Relaxed point defects in Rb2PdS (Cmcm)

Each is one defect in a periodic cell, named by the atoms that it adds and removes. Nearby atoms may have rearranged, and its site needn't be the most stable one. Unless it was free, the lattice is the bulk crystal's, which may come from another functional.

Rb in place of one S atom (Pd12Rb25S11, charge +1), loosely relaxed in r2SCAN:
48
Lattice="9.8142 0 0 0 0 11.9774 4.9071 -11.2779 0" pbc="T T T"
Pd 9.818 -7.56 0.02
Pd 9.819 -0.224 0.084
Rb 8.166 -10.303 1.493
Rb 11.467 -10.296 1.508
Rb 4.919 -8.754 1.487
Rb 3.075 -6.018 1.492
Rb 6.741 -6.008 1.505
S 9.815 -5.663 1.493
Rb 1.717 -2.676 1.496
Rb 8.105 -2.676 1.497
S 4.912 -1.926 1.496
Pd 9.804 -0.225 2.915
Pd 9.804 -7.554 2.972
Pd 4.906 -3.739 3.034
S 4.899 -5.694 4.443
S 9.801 -9.429 4.463
Rb 11.505 -4.878 4.549
Rb 3.171 -1.13 4.485
Rb 6.64 -1.126 4.497
Rb 8.112 -4.876 4.558
S 9.812 -1.957 4.631
Rb 6.697 -8.606 4.713
Rb 12.909 -8.607 4.716
Pd 9.803 -7.593 5.994
Pd 4.91 -3.811 5.961
Pd 9.813 -0.016 5.987
Rb 8.112 -10.313 7.478
Rb 11.51 -10.307 7.49
S 4.907 -9.432 7.482
Rb 3.202 -6.377 7.485
Rb 6.604 -6.377 7.486
S 9.812 -5.737 7.489
Rb 1.711 -2.707 7.482
Rb 8.106 -2.706 7.488
S 4.911 -1.986 7.488
Pd 9.813 -7.596 8.98
Pd 4.903 -3.812 9.017
Pd 9.819 -0.017 8.977
Rb 6.714 -8.606 10.25
Rb 12.926 -8.614 10.254
S 9.814 -1.947 10.344
Rb 8.114 -4.88 10.419
Rb 11.509 -4.876 10.42
S 9.817 -9.433 10.511
S 4.903 -5.699 10.534
Rb 3.177 -1.125 10.477
Rb 6.64 -1.122 10.484
Pd 4.908 -3.739 11.938

Rb in place of one S atom (Pd12Rb25S11, charge -1), relaxed in r2SCAN:
48
Lattice="9.8142 0 0 0 0 11.9774 4.9071 -11.2779 0" pbc="T T T"
Pd 9.753 -0.403 0.126
Rb 4.714 -8.815 1.322
Rb 11.414 -10.298 1.511
Rb 8.084 -10.246 1.459
Rb 3.187 -5.972 1.5
Rb 6.798 -6.034 1.491
S 9.906 -5.656 1.487
Rb 8.045 -2.763 1.531
Rb 1.701 -2.707 1.53
S 4.862 -1.896 1.484
Pd 9.757 -0.31 2.878
Pd 9.882 -7.548 2.973
Pd 4.912 -3.672 3.062
Rb 3.134 -1.062 4.449
S 9.827 -9.437 4.474
S 4.912 -5.602 4.509
Rb 8.13 -4.894 4.543
Rb 11.517 -4.865 4.53
Rb 6.666 -1.092 4.465
Rb 6.711 -8.576 4.648
Rb 12.941 -8.579 4.67
S 9.806 -2 4.703
Pd 14.706 -11.269 5.972
Pd 9.833 -7.572 5.981
Pd 4.902 -3.714 5.992
Rb 6.616 -6.353 7.445
Rb 8.087 -10.254 7.469
Rb 11.506 -10.261 7.456
S 4.889 -9.385 7.455
Rb 3.212 -6.339 7.457
S 9.829 -5.704 7.472
Rb 1.725 -2.697 7.466
Rb 8.082 -2.683 7.474
S 4.896 -1.853 7.481
Pd 4.895 -11.252 8.948
Pd 9.827 -7.563 8.963
Pd 4.914 -3.726 8.964
Rb 12.898 -8.554 10.18
Rb 6.755 -8.503 10.219
S 9.828 -1.983 10.213
S 4.91 -5.613 10.449
Rb 8.124 -4.859 10.413
Rb 11.514 -4.853 10.45
S 9.819 -9.436 10.475
Rb 3.145 -1.079 10.505
Rb 6.679 -1.072 10.504
Pd 4.905 -3.676 11.89
Pd 9.88 -7.548 11.973

Rb in place of one S atom (Pd12Rb25S11, charge -3), loosely relaxed in r2SCAN:
48
Lattice="9.8142 0 0 0 0 11.9774 4.9071 -11.2779 0" pbc="T T T"
Pd 9.803 -0.147 0.026
Rb 8.05 -2.691 1.311
Rb 11.497 -10.291 1.434
Rb 6.787 -5.935 1.423
S 9.874 -5.604 1.438
Rb 1.662 -2.681 1.414
Rb 8.175 -10.247 1.486
Rb 3.16 -6.018 1.466
S 4.841 -1.963 1.524
Rb 4.965 -8.739 1.862
Pd 9.756 -0.362 2.794
Pd 9.903 -7.519 2.934
Pd 4.877 -3.727 3.114
S 9.84 -9.425 4.448
Rb 3.125 -1.067 4.439
Rb 6.661 -1.069 4.409
S 4.913 -5.709 4.535
Rb 8.108 -4.856 4.473
Rb 11.521 -4.857 4.493
S 9.778 -1.968 4.678
Rb 12.881 -8.574 4.759
Rb 6.817 -8.498 4.805
Pd 4.923 -11.262 5.99
Pd 9.844 -7.551 5.966
Pd 4.873 -3.763 5.99
S 9.819 -5.663 7.434
Rb 8.047 -2.729 7.427
S 4.866 -1.86 7.441
Rb 8.114 -10.27 7.511
Rb 11.546 -10.259 7.487
S 4.947 -9.405 7.509
Rb 3.201 -6.401 7.524
Rb 6.615 -6.385 7.514
Rb 1.686 -2.686 7.463
Pd 9.852 -7.548 8.924
Pd 4.866 -3.731 8.938
Pd 9.787 -0.026 8.99
S 9.724 -2.075 10.219
Rb 6.726 -8.572 10.33
S 9.849 -9.424 10.422
Rb 12.991 -8.665 10.389
S 4.895 -5.63 10.418
Rb 8.094 -4.899 10.367
Rb 11.487 -4.886 10.417
Rb 6.619 -1.059 10.41
Rb 3.063 -1.069 10.492
Pd 4.838 -3.656 11.837
Pd 9.869 -7.528 11.935

Rb in place of one S atom (Pd12Rb25S11, charge -2, atomic moments summing to 0.6 μB), relaxed in r2SCAN:
48
Lattice="9.8142 0 0 0 0 11.9774 4.9071 -11.2779 0" pbc="T T T"
Pd 9.78 -0.208 0.039
Rb 8.036 -2.722 1.339
Rb 11.49 -10.298 1.448
Rb 1.679 -2.707 1.389
Rb 8.158 -10.231 1.46
Rb 3.153 -6.013 1.459
Rb 6.781 -5.986 1.451
S 9.868 -5.627 1.452
S 4.845 -1.919 1.493
Rb 4.912 -8.8 1.843
Pd 9.768 -0.428 2.803
Pd 9.869 -7.529 2.949
Pd 4.89 -3.702 3.064
Rb 3.123 -1.056 4.42
Rb 6.663 -1.076 4.413
S 9.832 -9.434 4.456
S 4.91 -5.656 4.502
Rb 8.119 -4.846 4.481
Rb 11.522 -4.846 4.489
S 9.794 -1.965 4.711
Rb 6.804 -8.494 4.774
Rb 12.878 -8.537 4.756
Pd 4.908 -11.255 6.009
Pd 9.835 -7.561 5.964
Pd 4.885 -3.741 5.97
S 9.831 -5.688 7.442
S 4.883 -1.852 7.433
Rb 8.092 -10.261 7.507
Rb 11.525 -10.254 7.479
S 4.91 -9.396 7.515
Rb 3.205 -6.388 7.521
Rb 6.618 -6.354 7.501
Rb 1.707 -2.699 7.464
Rb 8.068 -2.709 7.455
Pd 9.835 -7.564 8.935
Pd 4.885 -3.711 8.931
Pd 9.793 -0.019 8.991
S 9.778 -2.065 10.219
Rb 6.715 -8.543 10.323
S 9.828 -9.435 10.437
Rb 12.978 -8.645 10.372
S 4.902 -5.595 10.415
Rb 8.112 -4.901 10.382
Rb 11.5 -4.897 10.42
Rb 6.648 -1.072 10.441
Rb 3.091 -1.066 10.494
Pd 9.851 -7.538 11.943
Pd 4.878 -3.66 11.858

Pd in place of one Rb atom (Pd13Rb23S12, charge -1), relaxed in r2SCAN:
48
Lattice="9.8142 0 0 0 0 11.9774 4.9071 -11.2779 0" pbc="T T T"
Pd 9.829 -7.563 0.021
Pd 5.006 -3.885 0.015
Rb 8.119 -10.283 1.491
Rb 11.511 -10.178 1.495
S 4.9 -9.605 1.495
Rb 3.657 -6.538 1.493
S 9.439 -5.78 1.501
Pd 7.032 -5.397 1.493
Rb 1.801 -2.824 1.488
Rb 8.197 -2.557 1.494
S 4.973 -1.979 1.496
Pd 9.834 -7.568 2.976
Pd 5.014 -3.888 2.977
Pd 0.063 -0.079 3.063
Rb 6.705 -8.245 3.979
Rb 11.422 -4.955 4.416
S 9.836 -9.433 4.492
Rb 13.061 -8.668 4.512
Rb 7.993 -4.86 4.502
Rb 3.187 -1.072 4.516
Rb 6.642 -1.132 4.483
S 4.8 -5.592 4.619
S 9.849 -1.948 4.555
Pd 9.791 -7.558 5.974
Pd 4.826 -3.714 6.028
Pd 9.793 -0.026 6.008
Rb 11.438 -10.199 7.488
Rb 7.973 -10.115 7.475
S 4.809 -9.442 7.486
Rb 3.121 -6.462 7.482
Rb 6.553 -6.54 7.484
S 9.749 -5.708 7.48
Rb 1.7 -2.741 7.481
Rb 8.074 -2.713 7.484
S 4.893 -1.815 7.482
Pd 4.824 -3.708 8.946
Pd 9.779 -7.554 8.995
Pd 9.787 -0.029 8.964
S 4.794 -5.591 10.349
S 9.847 -1.949 10.416
Rb 3.181 -1.066 10.441
S 9.836 -9.429 10.48
Rb 13.059 -8.667 10.455
Rb 11.414 -4.954 10.54
Rb 7.987 -4.855 10.467
Rb 6.64 -1.13 10.489
Rb 6.7 -8.245 10.983
Pd 0.068 -0.077 11.904

Pd in place of one Rb atom (Pd13Rb23S12, charge -3), relaxed in r2SCAN:
48
Lattice="9.8142 0 0 0 0 11.9774 4.9071 -11.2779 0" pbc="T T T"
Rb 11.499 -10.262 1.494
Rb 8.129 -9.984 1.478
S 4.857 -9.724 1.51
Rb 4.323 -6.392 1.492
Pd 8.057 -6.44 1.485
S 10.666 -5.91 1.503
Rb 7.909 -3.015 1.496
Rb 1.66 -2.763 1.496
S 4.797 -1.873 1.494
Pd 10.138 -7.619 3.073
Pd 4.782 -3.605 3.147
Pd 9.693 -0.198 3.06
Rb 6.693 -8.256 4.018
Rb 13.057 -8.595 4.416
Rb 7.969 -4.976 4.373
Rb 11.475 -4.878 4.455
Rb 6.534 -1.077 4.499
Rb 3.024 -0.975 4.475
S 9.772 -9.443 4.569
S 9.695 -2.002 4.611
S 4.786 -5.528 4.712
Pd 9.743 -7.519 6.002
Pd 4.775 -3.601 6.05
Pd 9.691 -0.033 6.026
Rb 7.928 -10.074 7.477
Rb 11.4 -10.142 7.481
S 4.764 -9.429 7.497
Rb 3.055 -6.452 7.487
Rb 6.497 -6.479 7.476
S 9.687 -5.646 7.483
Rb 7.927 -2.754 7.488
Rb 1.606 -2.709 7.488
S 4.763 -1.677 7.479
Pd 4.755 -3.607 8.905
Pd 9.745 -7.518 8.967
Pd 9.679 -0.038 8.963
S 4.79 -5.522 10.254
S 9.773 -9.443 10.401
S 9.692 -2 10.382
Rb 11.469 -4.873 10.526
Rb 6.53 -1.076 10.46
Rb 3.025 -0.982 10.483
Rb 13.052 -8.6 10.559
Rb 7.961 -4.972 10.585
Rb 6.689 -8.263 10.9
Pd 4.788 -3.6 11.818
Pd 10.132 -7.607 11.898
Pd 9.7 -0.182 11.919

Pd in place of one Rb atom (Pd13Rb23S12, charge -2, atomic moments summing to 0.6 μB), relaxed in r2SCAN:
48
Lattice="9.8142 0 0 0 0 11.9774 4.9071 -11.2779 0" pbc="T T T"
Rb 11.552 -10.271 1.498
Rb 8.15 -10.054 1.487
S 4.894 -9.674 1.499
Rb 4.244 -6.398 1.494
Pd 8.087 -6.369 1.491
S 10.451 -5.933 1.499
Rb 7.915 -2.945 1.495
Rb 1.655 -2.75 1.497
S 4.797 -1.881 1.494
Pd 10.1 -7.643 3.083
Pd 4.782 -3.625 3.124
Pd 9.729 -0.153 3.051
Rb 6.699 -8.297 4.075
Rb 13.047 -8.604 4.448
Rb 7.977 -4.935 4.419
Rb 11.469 -4.881 4.456
Rb 6.533 -1.078 4.51
Rb 3.034 -0.999 4.496
S 9.779 -9.455 4.59
S 9.693 -1.973 4.582
S 4.788 -5.533 4.671
Pd 9.741 -7.521 6.009
Pd 4.777 -3.631 6.045
Pd 9.707 -0.016 6.009
Rb 11.414 -10.158 7.483
Rb 7.941 -10.096 7.48
S 4.788 -9.422 7.489
Rb 6.497 -6.48 7.481
Rb 3.062 -6.435 7.485
S 9.686 -5.644 7.482
Rb 1.605 -2.695 7.486
Rb 7.945 -2.727 7.485
S 4.772 -1.716 7.479
Pd 4.771 -3.631 8.91
Pd 9.739 -7.521 8.957
Pd 9.697 -0.022 8.962
S 4.786 -5.527 10.294
S 9.776 -9.453 10.379
S 9.692 -1.974 10.396
Rb 13.044 -8.609 10.526
Rb 7.967 -4.932 10.545
Rb 11.463 -4.877 10.517
Rb 6.532 -1.072 10.458
Rb 3.033 -1.001 10.464
Rb 6.694 -8.298 10.885
Pd 4.793 -3.618 11.838
Pd 10.105 -7.636 11.883
Pd 9.732 -0.152 11.923

Pd in place of one S atom (Pd13Rb24S11, charge -2), relaxed in r2SCAN:
48
Lattice="9.8142 0 0 0 0 11.9774 4.9071 -11.2779 0" pbc="T T T"
Pd 9.735 -0.273 0.043
Rb 11.561 -10.159 1.485
Rb 8.069 -10.147 1.477
Pd 4.986 -9.287 1.468
Rb 3.237 -6.306 1.496
Rb 6.652 -6.171 1.495
S 9.88 -5.653 1.484
Rb 8.032 -2.763 1.488
Rb 1.689 -2.693 1.485
S 4.864 -1.867 1.492
Pd 9.744 -0.256 2.916
Pd 9.852 -7.51 2.989
Pd 4.873 -3.675 3.049
Rb 13.069 -8.651 4.407
Rb 6.605 -8.617 4.428
S 9.827 -9.384 4.481
Rb 8.104 -4.883 4.502
Rb 11.539 -4.856 4.478
Rb 6.649 -1.062 4.459
Rb 3.131 -1.035 4.459
S 4.902 -5.544 4.568
S 9.797 -1.976 4.658
Pd 9.819 -7.525 5.976
Pd 4.892 -3.675 6.024
Pd 9.807 -0.013 6.008
Rb 11.53 -10.153 7.476
Rb 8.068 -10.148 7.491
S 4.888 -9.403 7.488
Rb 3.187 -6.443 7.483
Rb 6.621 -6.433 7.475
S 9.818 -5.671 7.481
Rb 1.738 -2.702 7.473
Rb 8.064 -2.689 7.483
S 4.889 -1.765 7.475
Pd 4.899 -3.677 8.936
Pd 9.823 -7.527 8.982
Pd 9.809 -0.015 8.97
S 9.822 -2.011 10.283
S 4.912 -5.542 10.394
S 9.823 -9.394 10.474
Rb 13.062 -8.662 10.549
Rb 6.612 -8.585 10.517
Rb 8.105 -4.879 10.454
Rb 11.544 -4.87 10.49
Rb 6.662 -1.057 10.501
Rb 3.14 -1.044 10.502
Pd 4.877 -3.676 11.914
Pd 9.849 -7.519 11.963

Pd in place of one S atom (Pd13Rb24S11, charge -4), relaxed in r2SCAN:
48
Lattice="9.8142 0 0 0 0 11.9774 4.9071 -11.2779 0" pbc="T T T"
Pd 9.773 -0.217 0.03
Rb 11.567 -10.159 1.468
Rb 8.129 -10.14 1.49
Pd 4.986 -9.262 1.479
Rb 3.231 -6.278 1.504
Rb 6.659 -6.158 1.485
S 9.853 -5.607 1.496
Rb 1.675 -2.681 1.497
Rb 8.047 -2.719 1.459
S 4.852 -1.946 1.495
Pd 9.755 -0.22 2.928
Pd 9.868 -7.491 2.995
Pd 4.856 -3.7 3.097
Rb 6.585 -8.654 4.418
Rb 13.031 -8.667 4.427
S 9.81 -9.387 4.491
Rb 8.082 -4.869 4.482
Rb 11.525 -4.88 4.49
Rb 3.125 -1.039 4.466
Rb 6.648 -1.05 4.459
S 4.913 -5.581 4.612
S 9.79 -2.008 4.655
Pd 9.806 -7.505 5.975
Pd 4.899 -3.683 6.043
Pd 9.823 -0.03 6.008
Rb 8.114 -10.134 7.487
Rb 11.587 -10.138 7.473
S 4.947 -9.407 7.493
Rb 6.65 -6.47 7.469
Rb 3.214 -6.441 7.488
S 9.827 -5.626 7.467
Rb 1.735 -2.685 7.484
Rb 8.069 -2.678 7.473
S 4.888 -1.755 7.482
Pd 4.891 -3.693 8.927
Pd 9.862 -7.502 8.965
Pd 9.805 -0.032 8.985
S 9.777 -2.055 10.299
S 4.922 -5.591 10.358
Rb 8.089 -4.885 10.445
S 9.801 -9.368 10.468
Rb 13.033 -8.671 10.546
Rb 6.582 -8.62 10.513
Rb 11.539 -4.875 10.489
Rb 3.107 -1.055 10.509
Rb 6.635 -1.056 10.469
Pd 4.857 -3.702 11.868
Pd 9.838 -7.477 11.964

Pd in place of one S atom (Pd13Rb24S11, charge -1, atomic moments summing to 0.6 μB), relaxed in r2SCAN:
48
Lattice="9.8142 0 0 0 0 11.9774 4.9071 -11.2779 0" pbc="T T T"
Pd 9.787 -0.217 0.052
Rb 8.075 -10.156 1.484
Rb 11.554 -10.166 1.491
Pd 4.943 -9.253 1.489
Rb 3.21 -6.3 1.484
Rb 6.647 -6.24 1.491
S 9.843 -5.651 1.486
Rb 1.71 -2.697 1.488
Rb 8.063 -2.72 1.489
S 4.886 -1.88 1.492
Pd 9.783 -0.219 2.922
Pd 9.83 -7.508 2.989
Pd 4.889 -3.705 3.03
Rb 6.598 -8.622 4.439
Rb 13.04 -8.633 4.432
S 9.813 -9.376 4.484
S 4.91 -5.569 4.541
Rb 8.106 -4.871 4.504
Rb 11.537 -4.858 4.487
Rb 3.148 -1.057 4.46
Rb 6.634 -1.064 4.463
S 9.797 -1.952 4.614
Pd 9.818 -7.518 5.978
Pd 4.902 -3.704 6.011
Pd 9.807 -0.013 5.997
Rb 8.086 -10.164 7.478
Rb 11.533 -10.163 7.477
S 4.906 -9.408 7.479
Rb 3.186 -6.439 7.479
Rb 6.616 -6.431 7.476
S 9.811 -5.663 7.48
Rb 1.722 -2.686 7.478
Rb 8.07 -2.681 7.48
S 4.895 -1.81 7.476
Pd 4.901 -3.704 8.947
Pd 9.815 -7.522 8.978
Pd 9.814 -0.009 8.966
S 9.804 -1.956 10.342
S 4.915 -5.565 10.418
S 9.819 -9.381 10.473
Rb 6.606 -8.608 10.514
Rb 13.049 -8.642 10.528
Rb 8.109 -4.868 10.457
Rb 11.54 -4.86 10.469
Rb 3.154 -1.06 10.493
Rb 6.642 -1.064 10.495
Pd 4.897 -3.7 11.928
Pd 9.833 -7.512 11.963

Pd in place of one S atom (Pd13Rb24S11, charge -3, atomic moments summing to 0.6 μB), relaxed in r2SCAN:
48
Lattice="9.8142 0 0 0 0 11.9774 4.9071 -11.2779 0" pbc="T T T"
Pd 9.754 -0.246 0.039
Rb 11.561 -10.165 1.479
Rb 8.11 -10.142 1.482
Pd 4.981 -9.275 1.473
Rb 3.229 -6.285 1.499
Rb 6.658 -6.177 1.493
S 9.866 -5.634 1.489
Rb 1.683 -2.687 1.488
Rb 8.044 -2.736 1.479
S 4.859 -1.902 1.493
Pd 9.76 -0.235 2.922
Pd 9.861 -7.505 2.993
Pd 4.874 -3.692 3.063
Rb 13.051 -8.664 4.416
Rb 6.604 -8.635 4.422
S 9.824 -9.387 4.492
Rb 8.091 -4.881 4.489
Rb 11.533 -4.87 4.481
Rb 6.645 -1.055 4.458
Rb 3.127 -1.031 4.457
S 4.905 -5.559 4.587
S 9.789 -1.991 4.656
Pd 9.811 -7.515 5.978
Pd 4.891 -3.676 6.031
Pd 9.814 -0.023 6.011
Rb 8.083 -10.137 7.489
Rb 11.551 -10.144 7.473
S 4.91 -9.403 7.49
Rb 3.194 -6.448 7.486
Rb 6.635 -6.449 7.472
S 9.823 -5.648 7.475
Rb 1.733 -2.693 7.479
Rb 8.064 -2.683 7.482
S 4.884 -1.758 7.477
Pd 4.896 -3.681 8.931
Pd 9.842 -7.514 8.975
Pd 9.807 -0.024 8.977
S 9.804 -2.032 10.292
S 4.917 -5.559 10.377
S 9.812 -9.386 10.465
Rb 13.044 -8.67 10.541
Rb 6.596 -8.6 10.521
Rb 8.1 -4.883 10.452
Rb 11.543 -4.874 10.491
Rb 6.65 -1.055 10.489
Rb 3.126 -1.048 10.507
Pd 4.876 -3.69 11.899
Pd 9.84 -7.501 11.959

S in place of one Rb atom (Pd12Rb23S13, charge -1), relaxed in r2SCAN:
48
Lattice="9.8142 0 0 0 0 11.9774 4.9071 -11.2779 0" pbc="T T T"
Pd 10.101 -7.615 0.018
Rb 8.227 -10.324 1.494
Rb 11.628 -10.292 1.494
S 4.994 -9.658 1.499
Rb 3.58 -6.605 1.485
S 10.25 -5.766 1.491
S 6.409 -5.29 1.499
Rb 1.853 -2.789 1.492
Rb 8.238 -2.707 1.493
S 4.99 -2.016 1.488
Pd 10.079 -7.608 2.967
Pd 5.003 -3.902 3.101
Pd 9.855 -0.12 3.062
Rb 6.784 -8.002 3.681
Rb 8.105 -4.926 4.25
S 9.809 -9.421 4.484
Rb 13.127 -8.689 4.508
Rb 11.488 -4.896 4.498
Rb 6.576 -1.128 4.484
Rb 3.052 -0.973 4.54
S 9.755 -1.985 4.555
S 4.824 -5.557 4.795
Pd 9.769 -7.545 5.96
Pd 9.689 -0.083 6.015
Pd 4.726 -3.642 6.071
Rb 11.367 -10.19 7.483
Rb 7.876 -10.044 7.485
S 4.717 -9.494 7.48
Rb 6.566 -6.602 7.477
Rb 3.062 -6.541 7.484
S 9.717 -5.722 7.492
Rb 7.932 -2.824 7.484
Rb 1.565 -2.73 7.485
S 4.742 -1.747 7.481
Pd 4.733 -3.641 8.895
Pd 9.693 -0.085 8.95
Pd 9.762 -7.551 9.012
S 4.838 -5.561 10.165
S 9.762 -1.981 10.418
Rb 3.059 -0.976 10.429
S 9.816 -9.429 10.485
Rb 13.139 -8.693 10.451
Rb 11.499 -4.898 10.47
Rb 6.581 -1.132 10.481
Rb 8.114 -4.926 10.724
Rb 6.801 -7.99 11.313
Pd 5.02 -3.909 11.862
Pd 0.048 -0.111 11.904

S in place of one Rb atom (Pd12Rb23S13, charge -3), relaxed in r2SCAN:
48
Lattice="9.8142 0 0 0 0 11.9774 4.9071 -11.2779 0" pbc="T T T"
Rb 11.446 -10.274 1.49
S 4.775 -9.799 1.489
Rb 8.081 -9.84 1.482
S 7.205 -6.763 1.477
Rb 4.11 -6.385 1.484
S 10.677 -5.736 1.487
Rb 7.935 -3.041 1.475
Rb 1.7 -2.673 1.488
S 4.846 -1.88 1.486
Pd 10.176 -7.549 2.98
Pd 9.663 -0.222 3.071
Pd 4.82 -3.584 3.153
Rb 8.052 -5.158 4.056
Rb 6.586 -8.385 4.162
Rb 13.007 -8.556 4.373
S 9.774 -9.386 4.499
Rb 11.514 -4.835 4.479
Rb 6.571 -1.064 4.521
Rb 3.054 -0.962 4.457
S 9.708 -2.004 4.629
S 4.838 -5.479 4.705
Pd 9.777 -7.499 5.964
Pd 9.714 -0.01 6.011
Pd 4.784 -3.57 6.054
Rb 7.978 -10.052 7.469
Rb 11.449 -10.105 7.472
S 4.814 -9.39 7.473
Rb 3.13 -6.42 7.473
Rb 6.572 -6.382 7.465
S 9.76 -5.666 7.48
Rb 7.951 -2.822 7.474
Rb 1.64 -2.677 7.476
S 4.786 -1.639 7.471
Pd 4.786 -3.566 8.893
Pd 9.714 -0.012 8.934
Pd 9.775 -7.508 8.985
S 4.84 -5.476 10.24
S 9.707 -2.002 10.324
Rb 6.569 -1.06 10.429
S 9.775 -9.388 10.455
Rb 11.516 -4.835 10.476
Rb 3.052 -0.961 10.49
Rb 13.007 -8.559 10.579
Rb 6.578 -8.391 10.776
Rb 8.056 -5.166 10.876
Pd 4.816 -3.583 11.797
Pd 9.663 -0.221 11.884
Pd 10.188 -7.553 11.973

S in place of one Rb atom (Pd12Rb23S13, charge -2, atomic moments summing to 0.9 μB), relaxed in r2SCAN:
48
Lattice="9.8142 0 0 0 0 11.9774 4.9071 -11.2779 0" pbc="T T T"
Pd 10.125 -7.616 0.019
Rb 8.235 -10.296 1.494
Rb 11.626 -10.288 1.493
S 4.993 -9.672 1.498
Rb 3.663 -6.565 1.492
S 10.33 -5.777 1.496
S 6.516 -5.397 1.496
Rb 1.87 -2.795 1.493
Rb 8.206 -2.753 1.494
S 4.972 -1.958 1.491
Pd 10.114 -7.611 2.98
Pd 4.972 -3.868 3.085
Pd 9.848 -0.13 3.063
Rb 6.8 -7.988 3.665
Rb 8.068 -4.924 4.26
S 9.81 -9.424 4.496
Rb 13.131 -8.676 4.503
Rb 11.491 -4.891 4.496
Rb 6.558 -1.141 4.477
Rb 3.076 -1.003 4.52
S 9.751 -1.985 4.563
S 4.788 -5.591 4.784
Pd 9.749 -7.537 5.962
Pd 4.741 -3.646 6.047
Pd 9.688 -0.079 6.016
Rb 11.364 -10.185 7.483
Rb 7.878 -10.05 7.483
S 4.716 -9.491 7.483
Rb 6.529 -6.587 7.481
Rb 3.049 -6.527 7.484
S 9.693 -5.708 7.49
Rb 7.92 -2.82 7.48
Rb 1.589 -2.735 7.485
S 4.75 -1.737 7.475
Pd 4.742 -3.642 8.904
Pd 9.688 -0.082 8.95
Pd 9.752 -7.545 9.009
S 4.793 -5.584 10.173
S 9.754 -1.983 10.409
Rb 3.079 -1 10.443
S 9.816 -9.427 10.479
Rb 13.141 -8.677 10.465
Rb 11.496 -4.895 10.475
Rb 6.561 -1.143 10.484
Rb 8.071 -4.919 10.706
Rb 6.807 -7.973 11.324
Pd 4.972 -3.867 11.875
Pd 9.852 -0.126 11.908

S in place of one Pd atom (Pd11Rb24S13, charge -2), relaxed in r2SCAN:
48
Lattice="9.8142 0 0 0 0 11.9774 4.9071 -11.2779 0" pbc="T T T"
S 0.693 -0.247 0.453
Rb 8.417 -2.478 1.171
Rb 3.127 -6.231 1.435
Rb 6.565 -6.244 1.513
S 9.759 -5.643 1.467
S 5.112 -1.89 1.505
Rb 8.109 -10.101 1.606
Rb 11.639 -10.112 1.637
Rb 1.935 -2.766 1.681
S 4.768 -8.757 2.026
Pd 4.962 -11.082 2.955
Pd 9.804 -7.485 2.993
Pd 4.993 -3.682 3.069
Rb 8.096 -4.79 4.337
S 9.855 -1.884 4.351
Rb 6.716 -1.023 4.413
S 9.821 -9.405 4.474
Rb 11.508 -4.916 4.535
Rb 3.19 -1.019 4.485
Rb 6.612 -8.49 4.581
S 4.893 -5.511 4.604
Rb 12.978 -8.436 4.685
Pd 4.91 -11.224 5.807
Pd 9.774 -7.553 5.954
Pd 4.826 -3.696 6.066
Rb 7.941 -2.789 7.152
Rb 1.628 -2.747 7.277
S 9.745 -5.736 7.429
Rb 8.079 -10.194 7.499
Rb 11.559 -10.231 7.494
S 4.93 -9.404 7.502
Rb 6.547 -6.431 7.513
S 4.803 -1.835 7.541
Rb 3.122 -6.536 7.696
Pd 9.69 -0.181 8.659
Pd 9.816 -7.576 8.97
Pd 4.79 -3.776 8.994
S 9.5 -2.277 9.767
Rb 7.997 -4.966 10.413
Rb 11.414 -4.84 10.432
Rb 2.868 -1.193 10.41
Rb 6.505 -1.171 10.408
S 9.94 -9.399 10.495
S 4.811 -5.645 10.493
Rb 6.707 -8.756 10.686
Rb 13.315 -9.145 10.818
Pd 9.84 -7.531 11.971
Pd 4.919 -3.715 11.956

S in place of one Pd atom (Pd11Rb24S13, charge -1, atomic moments summing to 0.8 μB), relaxed in r2SCAN:
48
Lattice="9.8142 0 0 0 0 11.9774 4.9071 -11.2779 0" pbc="T T T"
S 0.378 -0.246 0.502
Rb 8.271 -2.613 1.241
Rb 3.172 -6.28 1.449
Rb 6.609 -6.223 1.521
S 9.806 -5.653 1.477
S 5.022 -1.874 1.488
Rb 8.08 -10.134 1.573
Rb 11.672 -10.138 1.588
Rb 1.867 -2.782 1.621
S 4.898 -8.801 2.035
Pd 4.991 -11.075 2.907
Pd 9.837 -7.512 2.98
Pd 4.955 -3.677 3.048
S 9.84 -1.811 4.322
Rb 8.119 -4.823 4.386
Rb 6.664 -1.049 4.422
S 9.848 -9.42 4.456
Rb 11.527 -4.909 4.517
Rb 3.21 -1.029 4.502
Rb 6.686 -8.452 4.618
Rb 12.988 -8.432 4.649
S 4.911 -5.503 4.589
Pd 4.903 -11.226 5.799
Pd 9.796 -7.564 5.945
Pd 4.844 -3.697 6.07
Rb 7.958 -2.775 7.201
Rb 1.662 -2.757 7.279
S 4.914 -9.43 7.444
S 9.745 -5.736 7.415
Rb 8.083 -10.199 7.528
Rb 11.527 -10.224 7.488
Rb 6.54 -6.423 7.528
S 4.81 -1.844 7.567
Rb 3.119 -6.509 7.666
Pd 9.731 -0.162 8.674
Pd 9.802 -7.573 8.962
Pd 4.801 -3.768 9.013
S 9.602 -2.235 9.803
Rb 8.036 -4.947 10.389
Rb 11.45 -4.87 10.435
Rb 6.554 -1.156 10.433
S 9.898 -9.398 10.493
S 4.841 -5.66 10.494
Rb 2.882 -1.143 10.511
Rb 13.251 -9.039 10.738
Rb 6.678 -8.7 10.688
Pd 9.845 -7.541 11.976
Pd 4.903 -3.724 11.955
